Relaxed point defects in Mg2GeSiN4 (Pmn21)

Each is one defect in a periodic cell, named by the atoms that it adds and removes. Nearby atoms may have rearranged, and its site needn't be the most stable one. Unless it was free, the lattice is the bulk crystal's, which may come from another functional.

One interstitial Cu atom (CuGe8Mg16N32Si8, charge -2, atomic moments summing to 0.7 μB), loosely relaxed in r2SCAN:
65
Lattice="6.137 5.7014 -5.0826 6.137 -5.7014 -5.0826 -6.137 5.7014 -5.0826" pbc="T T T"
Mg 4.705 4.757 -12.842
N 3.189 3.57 -12.338
N 4.551 6.765 -12.33
N 6.18 3.638 -11.978
Ge 3.256 4.523 -10.614
Mg 1.516 0.899 -10.237
Mg 10.722 0.931 -10.193
Mg 4.568 0.969 -10.224
Si 6.185 3.735 -10.236
Mg 1.568 6.56 -10.188
Mg 4.606 6.708 -10.224
Mg 7.641 0.934 -10.129
N 4.961 4.769 -9.715
N -0.029 2.14 -9.559
N 6.106 2.122 -9.575
N 0.035 7.853 -9.562
N 9.189 1.978 -9.43
Cu 1.995 3.268 -9.361
N 3.066 7.759 -9.413
N 3.035 1.685 -9.273
N 0.783 4.88 -9.31
Mg 1.556 -0.962 -7.677
Si 9.2 1.924 -7.693
Ge 0.023 1.971 -7.664
Ge 6.109 1.981 -7.698
Mg -1.465 4.699 -7.72
Mg 4.574 4.695 -7.701
Si 3.078 7.645 -7.692
Ge 0.041 7.673 -7.706
Mg 7.709 -0.964 -7.648
Mg 4.6 -0.948 -7.621
Si 3.071 1.806 -7.6
Mg 1.469 4.778 -7.416
N 7.706 1.078 -7.237
N -1.567 6.728 -7.238
N 4.536 6.76 -7.182
N 3.067 -2.16 -7.052
N 1.548 1.004 -7.062
N 4.587 1.031 -7.078
N 1.641 6.799 -7.12
N -3.046 3.536 -7.012
N 3.059 3.48 -6.993
N 6.135 3.653 -6.906
N 6.144 -2.015 -6.822
N -0.047 3.589 -6.794
Ge 2.972 -2.073 -5.188
Si 6.144 3.723 -5.182
Si 5.93 -1.888 -5.083
Ge 3.087 3.644 -5.128
Ge -3.058 3.709 -5.146
Si -0.014 3.724 -5.095
Mg 1.49 0.882 -5.012
Mg 4.675 0.879 -5.019
N 4.423 -1.127 -4.686
N -4.689 4.613 -4.687
N 1.471 4.61 -4.679
N 4.69 4.62 -4.721
N 1.49 -1.142 -4.63
N -1.454 4.634 -4.625
N 3.08 1.96 -4.378
N 0.001 2.151 -4.399
Mg 1.551 -0.991 -2.57
Si 3.116 1.94 -2.639
Ge 0.003 2.003 -2.553
N 1.626 1.062 -2.137

One interstitial Cu atom (CuGe8Mg16N32Si8, atomic moments summing to 0.7 μB), loosely relaxed in r2SCAN:
65
Lattice="6.137 5.7014 -5.0826 6.137 -5.7014 -5.0826 -6.137 5.7014 -5.0826" pbc="T T T"
Mg 4.691 4.75 -12.859
N 4.531 6.733 -12.279
N 3.155 3.583 -12.245
N 6.148 3.648 -11.961
Ge 3.306 4.258 -10.514
Mg 1.543 0.856 -10.231
Mg 10.749 0.949 -10.194
Mg 4.614 0.951 -10.218
Si 6.204 3.721 -10.228
Mg 1.535 6.647 -10.19
Mg 4.628 6.697 -10.174
Mg 7.675 0.942 -10.14
N 4.899 4.708 -9.683
N 6.142 2.121 -9.557
N 0.01 2.169 -9.528
N 0.949 4.845 -9.485
N 0.006 7.85 -9.547
N 9.221 2 -9.419
Cu 1.858 3.19 -9.38
N 3.071 7.73 -9.411
N 3.086 1.817 -9.347
Mg 1.546 -0.975 -7.651
Mg 7.668 -0.972 -7.671
Si 9.203 1.924 -7.685
Ge 6.135 1.969 -7.69
Mg -1.538 4.709 -7.662
Si 3.075 7.642 -7.682
Ge 0.026 7.686 -7.692
Mg 4.585 -0.96 -7.647
Si 3.096 1.847 -7.63
Ge -0.009 1.958 -7.629
Mg 4.594 4.711 -7.623
Mg 1.471 4.804 -7.456
N 7.734 1.046 -7.213
N -1.578 6.746 -7.223
N 4.543 6.763 -7.184
N 1.577 1.024 -7.124
N 4.577 1.031 -7.122
N 1.623 6.801 -7.135
N 3.066 -2.162 -7.03
N -3.069 3.523 -7
N 3.045 3.504 -7.027
N 6.121 -2.03 -6.852
N 6.146 3.633 -6.896
N -0.044 3.614 -6.833
Ge 2.99 -2.048 -5.168
Ge 3.068 3.67 -5.158
Si 6.141 3.721 -5.171
Si 5.909 -1.876 -5.136
Ge -3.066 3.689 -5.14
Si -0.015 3.73 -5.117
Mg 1.525 0.912 -5.048
Mg 4.631 0.923 -5.048
N 4.463 -1.088 -4.656
N -4.683 4.596 -4.659
N 1.465 4.618 -4.687
N 4.676 4.626 -4.732
N 1.484 -1.111 -4.637
N -1.469 4.623 -4.641
N 3.073 2.013 -4.356
N 0.016 2.148 -4.428
Mg 1.544 -0.987 -2.567
Si 3.102 1.934 -2.625
Ge 0.002 1.993 -2.577
N 1.623 1.068 -2.124

One interstitial Cu atom (CuGe8Mg16N32Si8, charge +2, atomic moments summing to 0.9 μB), loosely relaxed in r2SCAN:
65
Lattice="6.137 5.7014 -5.0826 6.137 -5.7014 -5.0826 -6.137 5.7014 -5.0826" pbc="T T T"
Mg 4.589 4.745 -12.727
N 4.542 6.772 -12.275
N 3.02 3.51 -12.03
N 6.065 3.63 -11.924
Cu 1.531 2.399 -10.996
Mg 4.596 0.978 -10.192
Mg 7.672 0.984 -10.151
Mg 10.759 0.969 -10.184
Si 6.147 3.743 -10.199
Mg 1.534 6.707 -10.172
Mg 4.603 6.681 -10.193
Ge 3.149 3.852 -10.122
N 1.466 4.705 -9.691
N 4.731 4.691 -9.675
N 0.028 2.197 -9.542
N 6.123 2.157 -9.517
N -0.02 7.824 -9.529
Mg 1.528 0.725 -9.439
N 9.233 2.046 -9.394
N 3.059 2.104 -9.417
N 3.088 7.726 -9.394
Mg 7.674 -0.917 -7.664
Ge 6.148 2.003 -7.66
Si 9.203 1.959 -7.664
Si 3.068 7.641 -7.667
Ge -0.001 7.677 -7.675
Mg 4.612 -0.945 -7.64
Ge -0.029 2.038 -7.617
Si 3.097 1.993 -7.644
Mg -1.561 4.757 -7.6
Mg 1.54 4.797 -7.598
Mg 4.634 4.751 -7.574
Mg 1.534 -1.073 -7.464
N 1.602 1.05 -7.271
N 4.532 1.079 -7.198
N 7.745 1.071 -7.181
N -1.602 6.763 -7.194
N 1.602 6.799 -7.153
N 4.532 6.761 -7.18
N 3.133 -2.167 -6.975
N -3.068 3.55 -6.974
N 3.065 3.584 -7.004
N 0.005 3.702 -6.875
N 6.18 -2.076 -6.832
N 6.153 3.654 -6.834
Ge 3.077 -2.006 -5.12
Si 6.087 -1.836 -5.068
Mg 1.541 0.965 -5.087
Mg 4.606 0.975 -5.108
Ge -3.058 3.686 -5.109
Ge 3.074 3.75 -5.142
Si 6.138 3.721 -5.102
Si -0.002 3.794 -5.143
N 1.48 -1.07 -4.685
N 4.637 -1.028 -4.616
N 4.682 4.647 -4.638
N -1.47 4.652 -4.638
N 1.468 4.655 -4.649
N -0.009 2.173 -4.524
N -4.666 4.506 -4.522
N 3.085 2.075 -4.379
Ge -0.07 1.946 -2.695
Si 3.115 1.905 -2.675
Mg 1.539 -0.984 -2.549
N 1.595 1.034 -2.274

One interstitial Cu atom (CuGe20Mg40N80Si20, charge +1), relaxed in r2SCAN:
161
Lattice="12.274 0 0 0 -11.4028 -5.0826 6.137 5.7014 -10.1653" pbc="T T T"
Si 9.206 -3.754 -12.755
Mg 7.677 -6.66 -12.703
Mg 10.737 -6.66 -12.704
Mg 13.811 -6.657 -12.706
Mg 16.876 -6.658 -12.707
Ge 6.141 -3.711 -12.749
Ge 12.27 -3.711 -12.75
Si 15.342 -3.746 -12.749
Mg 7.676 -0.971 -12.706
Mg 10.736 -0.97 -12.706
Mg 13.808 -0.969 -12.698
Mg 16.878 -0.969 -12.698
N 7.742 -4.64 -12.261
N 10.669 -4.64 -12.261
N 13.878 -4.635 -12.265
N 16.806 -4.636 -12.266
N 9.206 -2.156 -12.078
N 15.343 -2.149 -12.066
N 6.138 -2.047 -11.942
N 12.273 -2.048 -11.942
Ge 9.205 -7.69 -10.218
Ge 15.343 -7.68 -10.208
Si 6.125 -7.64 -10.212
Si 12.287 -7.639 -10.212
Mg 4.603 -4.731 -10.165
Mg 7.665 -4.742 -10.167
Mg 10.746 -4.742 -10.168
Mg 13.808 -4.731 -10.164
Si 6.137 -1.955 -10.211
Ge 9.205 -2 -10.218
Si 12.273 -1.955 -10.212
Ge 15.342 -1.99 -10.202
Mg 13.809 0.95 -10.167
Mg 7.668 0.952 -10.168
Mg 10.743 0.952 -10.167
Mg 16.877 0.95 -10.166
Si 6.155 3.738 -10.202
Ge 9.206 3.713 -10.217
Si 12.258 3.74 -10.204
Ge 15.342 3.692 -10.188
N 4.672 -6.753 -9.72
N 7.605 -6.777 -9.72
N 10.806 -6.777 -9.72
N 13.739 -6.753 -9.721
N 4.676 -1.066 -9.715
N 7.604 -1.073 -9.726
N 10.807 -1.073 -9.727
N 13.734 -1.066 -9.716
N 7.604 4.632 -9.711
N 10.808 4.632 -9.712
N 13.733 4.63 -9.736
N 16.952 4.631 -9.739
N 6.138 -3.553 -9.526
N 12.272 -3.553 -9.526
N 6.131 2.141 -9.538
N 12.281 2.141 -9.54
N 9.205 -3.67 -9.414
N 15.342 -3.657 -9.399
N 9.205 2.045 -9.426
N 15.343 2.029 -9.392
Si 3.068 -9.445 -7.666
Ge 6.126 -9.406 -7.66
Ge 12.285 -9.407 -7.66
Si 9.205 -3.769 -7.689
Si 3.068 -3.748 -7.667
Ge 6.135 -3.707 -7.663
Ge 12.276 -3.707 -7.663
Si 15.343 1.945 -7.659
Ge 6.12 1.997 -7.686
Si 9.206 1.954 -7.703
Ge 12.293 1.997 -7.689
Si 9.204 -9.406 -7.618
Mg 4.597 -6.657 -7.617
Mg 7.666 -6.653 -7.62
Mg 10.744 -6.654 -7.62
Mg 13.812 -6.657 -7.617
Mg 4.601 -0.964 -7.62
Mg 7.67 -0.968 -7.646
Mg 10.741 -0.969 -7.646
Mg 13.81 -0.964 -7.62
N 4.533 -4.63 -7.171
N 7.741 -4.635 -7.176
N 10.67 -4.635 -7.176
N 13.877 -4.631 -7.171
N 4.535 1.064 -7.169
N 7.738 1.064 -7.232
N 10.675 1.064 -7.236
N 13.877 1.063 -7.169
N 3.068 -7.849 -6.988
N 9.205 -7.819 -6.975
N 9.205 -2.159 -7.018
N 3.069 -2.147 -6.988
N 9.207 3.541 -6.992
N 15.343 3.552 -6.994
N 6.138 -7.743 -6.86
N 12.272 -7.744 -6.86
N 6.139 3.657 -6.863
N 12.274 3.656 -6.864
N 6.145 -2.036 -6.849
N 12.266 -2.037 -6.849
Ge 9.204 -2.077 -5.176
Mg 7.555 1.051 -5.215
Mg 10.86 1.06 -5.224
Mg 1.534 -10.445 -5.074
Mg 4.603 -10.445 -5.075
Ge 3.068 -7.694 -5.123
Si 6.133 -7.654 -5.124
Ge 9.205 -7.678 -5.104
Si 12.277 -7.654 -5.125
Mg 7.655 -4.758 -5.081
Mg 10.757 -4.757 -5.081
Mg 1.534 -4.742 -5.076
Mg 4.603 -4.742 -5.076
Ge 3.068 -1.994 -5.127
Si 6.123 -1.949 -5.119
Si 12.287 -1.948 -5.119
Mg 4.583 0.962 -5.071
Mg 13.829 0.962 -5.072
Mg 7.667 -10.434 -5.047
Mg 10.744 -10.433 -5.047
N 1.464 -6.768 -4.637
N 4.672 -6.768 -4.636
N 7.595 -6.769 -4.628
N 10.815 -6.769 -4.628
N 4.67 -1.061 -4.631
N 7.6 -1.056 -4.626
N 10.813 -1.058 -4.627
N 13.741 -1.061 -4.631
N 6.131 -9.254 -4.448
N 12.28 -9.254 -4.448
N 6.141 -3.547 -4.446
N 12.271 -3.547 -4.446
N 6.106 2.167 -4.441
N 12.307 2.168 -4.44
N 3.068 -9.363 -4.322
N 9.205 -9.351 -4.317
N 3.069 -3.657 -4.32
N 9.205 -3.691 -4.322
N 9.205 2.025 -4.304
N 3.069 2.057 -4.316
Cu 9.222 -0.012 -3.933
Si 3.069 -3.755 -2.588
Si 9.206 -3.768 -2.583
Ge 6.128 -3.729 -2.584
Ge 12.285 -3.73 -2.585
Mg 1.554 -0.963 -2.541
Mg 4.585 -0.962 -2.541
Mg 7.613 -1.001 -2.394
Mg 10.802 -1.004 -2.384
N 1.609 -4.649 -2.099
N 4.529 -4.648 -2.099
N 7.74 -4.642 -2.096
N 10.672 -4.642 -2.096
N 1.606 1.062 -2.093
N 4.53 1.063 -2.093
N 7.746 1.074 -2.07
N 10.663 1.073 -2.071
N 3.07 -2.154 -1.911
N 9.206 -2.171 -1.891
N 6.089 -2.072 -1.765
N 12.326 -2.074 -1.763
